Relaxed structures: F-43m BeTe(110) on Pnma La2TiO5(001)

2 cells of BeTe(110) on 1 of La2TiO5(001), with [1-10] along [010]; the film is strained by −1.8% and −2.6% in the plane and +1.4% along its normal. The learned potential PET-MAD placed the film on the substrate, for up to three pairs of terminations. DFT then relaxed up to 6 Å on each side of the interface, with the rest of the substrate held and the rest of the film rigid, and the same atoms of each slab alone.

The interface (20 Be, 16 La, 40 O, 20 Te and 8 Ti atoms), relaxed in r2SCAN+rVV10:
104
Lattice="3.9194 0 0 0 10.9959 0 0 0 56" pbc="T T F"
O 2.942 2.511 7.273
La 0.976 3.834 7.497
O 2.947 8.785 7.84
O 2.945 5.235 8.136
Ti 0.974 8.959 8.268
O 0.979 10.551 8.975
La 2.939 1.129 9.177
O 0.978 2.503 9.403
O 0.983 7.912 9.703
La 2.944 6.413 10.004
O 0.984 5.174 10.79
O 2.937 2.94 11.091
Ti 0.994 3.421 11.074
O 2.939 10.926 11.341
La 0.98 9.537 11.765
O 2.94 8.006 12.079
O 0.98 3.003 12.863
La 2.939 1.494 13.168
O 0.98 0.092 13.636
Ti 2.939 7.625 13.928
O 0.98 8.112 13.889
O 2.939 5.906 14.406
La 0.98 4.445 14.914
O 2.939 3.089 15.076
O 2.939 8.587 15.557
La 0.98 9.943 15.72
O 2.939 0.408 16.228
Ti 2.939 2.127 16.706
O 0.98 2.614 16.745
O 0.98 5.59 16.998
La 2.939 6.992 17.465
O 0.98 8.501 17.771
O 2.939 2.495 18.552
La 0.98 4.004 18.857
O 2.939 5.406 19.325
O 2.939 8.382 19.578
Ti 0.98 8.868 19.617
O 0.98 10.588 20.095
La 2.939 1.053 20.603
O 0.98 2.409 20.765
O 0.98 7.906 21.247
La 2.939 6.551 21.409
O 0.98 5.09 21.917
O 2.939 2.884 22.434
Ti 0.98 3.371 22.395
O 2.939 10.904 22.687
La 0.98 9.502 23.154
O 2.939 7.993 23.46
O 0.98 2.96 24.258
La 2.94 1.44 24.605
O 0.98 0.051 24.978
Ti 2.95 7.573 25.24
O 0.979 8.055 25.233
O 2.944 5.799 25.444
La 0.984 4.571 26.185
O 2.942 3.127 26.845
O 2.939 8.542 26.881
La 0.98 9.864 27.086
O 2.94 0.532 27.175
O 0.981 5.894 27.906
Ti 2.941 1.953 28.206
O 0.982 2.091 28.803
La 2.941 6.949 28.756
O 0.981 8.359 29.001
Be 0.982 2.808 30.244
Be 0.982 9.092 30.309
Te 2.942 10.505 30.447
Te 2.942 4.227 30.462
Te 0.983 7.281 32.278
Be 2.942 5.805 32.41
Be 2.943 0.446 32.632
Te 0.983 1.788 32.561
Be 0.985 8.555 34.437
Be 0.983 3.172 34.502
Te 2.943 4.563 34.483
Te 2.944 9.947 34.497
Be 2.942 0.365 36.498
Te 0.983 1.764 36.497
Be 2.942 5.863 36.498
Te 0.983 7.262 36.497
Be 0.982 3.114 38.523
Te 2.942 4.513 38.522
Be 0.982 8.612 38.523
Te 2.942 10.011 38.522
Be 2.942 0.365 40.547
Te 0.983 1.764 40.546
Be 2.942 5.863 40.547
Te 0.983 7.262 40.546
Be 0.982 3.114 42.572
Te 2.942 4.513 42.571
Be 0.982 8.612 42.572
Te 2.942 10.011 42.571
Be 2.943 0.381 44.563
Te 0.984 1.778 44.598
Be 2.943 5.878 44.563
Te 0.984 7.276 44.598
Te 2.944 4.519 46.574
Te 2.944 10.017 46.574
Be 0.985 3.104 46.679
Be 0.985 8.602 46.679
Be 2.942 0.794 48.142
Be 2.942 6.292 48.142
Te 0.983 1.901 48.808
Te 0.983 7.399 48.808

The strained slab of F-43m BeTe(110) alone (20 Be and 20 Te atoms), relaxed in r2SCAN+rVV10:
40
Lattice="3.9194 0 0 0 10.9959 0 0 0 32" pbc="T T F"
Te 2.939 4.646 6.715
Te 2.94 10.144 6.715
Be 0.98 3.522 7.369
Be 0.98 9.021 7.369
Be 2.94 0.356 8.852
Te 0.98 1.766 8.947
Be 2.94 5.854 8.852
Te 0.98 7.264 8.947
Te 2.94 4.528 10.927
Te 2.94 10.026 10.927
Be 0.981 3.124 10.966
Be 0.981 8.622 10.966
Be 2.94 0.366 12.964
Te 0.981 1.766 12.963
Be 2.94 5.864 12.964
Te 0.981 7.264 12.963
Be 0.98 3.115 14.988
Te 2.94 4.515 14.987
Be 0.98 8.613 14.988
Te 2.94 10.013 14.987
Be 2.94 0.366 17.013
Te 0.981 1.766 17.012
Be 2.94 5.864 17.013
Te 0.981 7.264 17.012
Be 0.98 3.115 19.038
Te 2.94 4.515 19.036
Be 0.98 8.613 19.038
Te 2.94 10.013 19.036
Be 2.941 0.382 21.029
Be 2.941 5.88 21.029
Te 0.982 1.78 21.064
Te 0.982 7.278 21.064
Te 2.943 4.521 23.04
Te 2.943 10.019 23.04
Be 0.983 3.106 23.144
Be 0.983 8.604 23.144
Be 2.94 0.795 24.607
Be 2.94 6.293 24.607
Te 0.982 1.903 25.274
Te 0.982 7.401 25.274

The interface (20 Be, 16 La, 40 O, 20 Te and 8 Ti atoms), relaxed in r2SCAN+rVV10:
104
Lattice="3.9194 0 0 0 10.9959 0 0 0 57.6" pbc="T T F"
La 2.939 7.465 7.03
O 0.976 6.422 7.371
O 0.981 9.132 7.533
O 2.94 8.225 9.26
Ti 0.977 8.872 9.297
O 0.979 10.458 10.124
La 2.939 1.049 10.338
O 0.979 2.314 10.447
O 0.981 7.804 10.977
La 2.941 6.545 11.153
O 0.983 5.094 11.71
Ti 0.985 3.352 12.012
O 2.938 2.851 12.08
O 2.939 10.923 12.338
La 0.98 9.512 12.735
O 2.939 7.957 13.076
O 0.98 3.003 13.871
La 2.939 1.494 14.177
O 0.98 0.092 14.644
Ti 2.939 7.625 14.936
O 0.98 8.112 14.897
O 2.939 5.906 15.415
La 0.98 4.445 15.922
O 2.939 3.089 16.084
O 2.939 8.587 16.566
La 0.98 9.943 16.728
O 2.939 0.408 17.236
Ti 2.939 2.127 17.715
O 0.98 2.614 17.753
O 0.98 5.59 18.006
La 2.939 6.992 18.474
O 0.98 8.501 18.779
O 2.939 2.495 19.56
La 0.98 4.004 19.866
O 2.939 5.406 20.333
O 2.939 8.382 20.586
Ti 0.98 8.868 20.625
O 0.98 10.588 21.104
La 2.939 1.053 21.611
O 0.98 2.409 21.774
O 0.98 7.906 22.255
La 2.939 6.551 22.417
O 0.98 5.09 22.925
O 2.939 2.884 23.442
Ti 0.98 3.371 23.404
O 2.939 10.904 23.695
La 0.98 9.502 24.163
O 2.939 7.993 24.468
O 0.98 3.042 25.265
La 2.939 1.479 25.551
O 0.98 0.061 26.007
Ti 2.94 7.617 26.325
O 0.98 8.094 26.277
O 2.939 5.862 26.632
La 0.98 4.478 27.244
O 2.939 3.141 27.313
O 2.939 8.62 27.929
La 0.979 9.909 28.011
O 2.939 0.493 28.306
Ti 2.938 2.159 28.913
O 0.979 2.596 28.978
O 2.937 4.722 29.757
Be 2.937 5.938 30.543
O 2.938 2.279 30.781
La 0.979 3.457 31.152
Te 0.977 6.823 31.625
Te 0.978 0.083 32.036
Be 2.937 10.031 32.727
Be 0.977 1.528 34.119
Te 2.937 2.989 34.081
Be 0.977 7.073 34.114
Te 2.937 8.414 34.39
Te 0.977 5.646 36.141
Te 0.977 0.226 36.196
Be 2.937 4.236 36.164
Be 2.937 9.842 36.304
Be 0.977 1.53 38.226
Te 2.937 2.929 38.225
Be 0.977 7.028 38.226
Te 2.937 8.427 38.225
Te 0.977 0.18 40.249
Te 0.977 5.678 40.249
Be 2.937 4.279 40.251
Be 2.937 9.777 40.251
Be 0.977 1.53 42.275
Te 2.937 2.929 42.274
Be 0.977 7.028 42.275
Te 2.937 8.427 42.274
Te 0.977 0.18 44.299
Be 2.937 4.279 44.3
Te 0.977 5.678 44.299
Be 2.937 9.777 44.3
Be 0.978 1.545 46.291
Te 2.938 2.943 46.326
Be 0.978 7.043 46.291
Te 2.938 8.441 46.326
Te 0.979 0.186 48.302
Te 0.979 5.684 48.302
Be 2.939 4.269 48.407
Be 2.939 9.767 48.407
Be 0.977 1.959 49.87
Be 0.977 7.457 49.87
Te 2.938 3.066 50.536
Te 2.938 8.564 50.536

The interface (20 Be, 16 La, 40 O, 20 Te and 8 Ti atoms), relaxed in r2SCAN+rVV10:
104
Lattice="3.9194 0 0 0 10.9959 0 0 0 57.6" pbc="T T F"
La 2.944 6.976 7.038
O 0.983 8.088 7.126
O 2.899 5.631 8.611
O 2.946 8.518 8.819
Ti 0.978 8.883 8.944
O 0.982 10.592 9.379
La 2.939 1.161 9.967
O 0.978 2.38 10.145
O 0.983 7.931 10.518
La 2.94 6.422 10.734
O 0.98 5.184 11.515
Ti 0.984 3.417 11.71
O 2.939 2.945 11.758
O 2.939 10.953 11.937
La 0.98 9.495 12.445
O 2.94 8.036 12.768
O 0.98 3.003 13.534
La 2.939 1.494 13.839
O 0.98 0.092 14.307
Ti 2.939 7.625 14.598
O 0.98 8.112 14.56
O 2.939 5.906 15.077
La 0.98 4.445 15.585
O 2.939 3.089 15.747
O 2.939 8.587 16.228
La 0.98 9.943 16.391
O 2.939 0.408 16.898
Ti 2.939 2.127 17.377
O 0.98 2.614 17.416
O 0.98 5.59 17.669
La 2.939 6.992 18.136
O 0.98 8.501 18.442
O 2.939 2.495 19.223
La 0.98 4.004 19.528
O 2.939 5.406 19.996
O 2.939 8.382 20.249
Ti 0.98 8.868 20.287
O 0.98 10.588 20.766
La 2.939 1.053 21.274
O 0.98 2.409 21.436
O 0.98 7.906 21.917
La 2.939 6.551 22.08
O 0.98 5.09 22.587
O 2.939 2.884 23.105
Ti 0.98 3.371 23.066
O 2.939 10.904 23.358
La 0.98 9.502 23.825
O 2.939 7.993 24.131
O 0.99 3.06 24.926
La 2.948 1.496 25.226
O 0.991 0.091 25.673
O 0.99 8.121 25.942
Ti 2.954 7.659 25.994
O 2.959 5.9 26.301
La 1.003 4.522 26.88
O 2.974 3.157 26.961
O 2.955 8.73 27.554
La 0.998 9.993 27.688
O 2.974 0.606 28.053
Ti 2.992 2.306 28.619
O 1.034 2.636 28.67
O 3.022 4.538 29.385
O 3.012 2.333 30.611
La 1.038 3.974 30.609
Be 3.049 1.304 31.655
Te 1.098 0.18 32.245
Te 1.212 6.777 32.378
Be 3.174 7.82 33.059
Te 3.161 3.783 34.244
Be 1.203 5.198 34.436
Be 1.167 10.682 34.593
Te 3.131 9.324 34.805
Be 3.163 2.574 36.43
Te 1.201 1.159 36.513
Te 1.196 6.494 36.527
Be 3.154 7.863 36.675
Te 3.159 3.829 38.563
Be 1.199 5.229 38.564
Te 3.159 9.327 38.563
Be 1.199 10.727 38.564
Te 1.199 1.08 40.588
Be 3.159 2.48 40.589
Te 1.199 6.578 40.588
Be 3.159 7.978 40.589
Te 3.159 3.829 42.612
Be 1.199 5.229 42.613
Te 3.159 9.327 42.612
Be 1.199 10.727 42.613
Te 1.199 1.08 44.637
Be 3.159 2.48 44.638
Te 1.199 6.578 44.637
Be 3.159 7.978 44.638
Be 1.2 5.213 46.629
Be 1.2 10.711 46.629
Te 3.16 3.815 46.664
Te 3.16 9.313 46.664
Te 1.201 1.074 48.641
Te 1.201 6.572 48.641
Be 3.161 2.489 48.745
Be 3.161 7.987 48.745
Be 1.199 4.8 50.208
Be 1.199 10.298 50.208
Te 3.16 3.692 50.874
Te 3.16 9.19 50.874
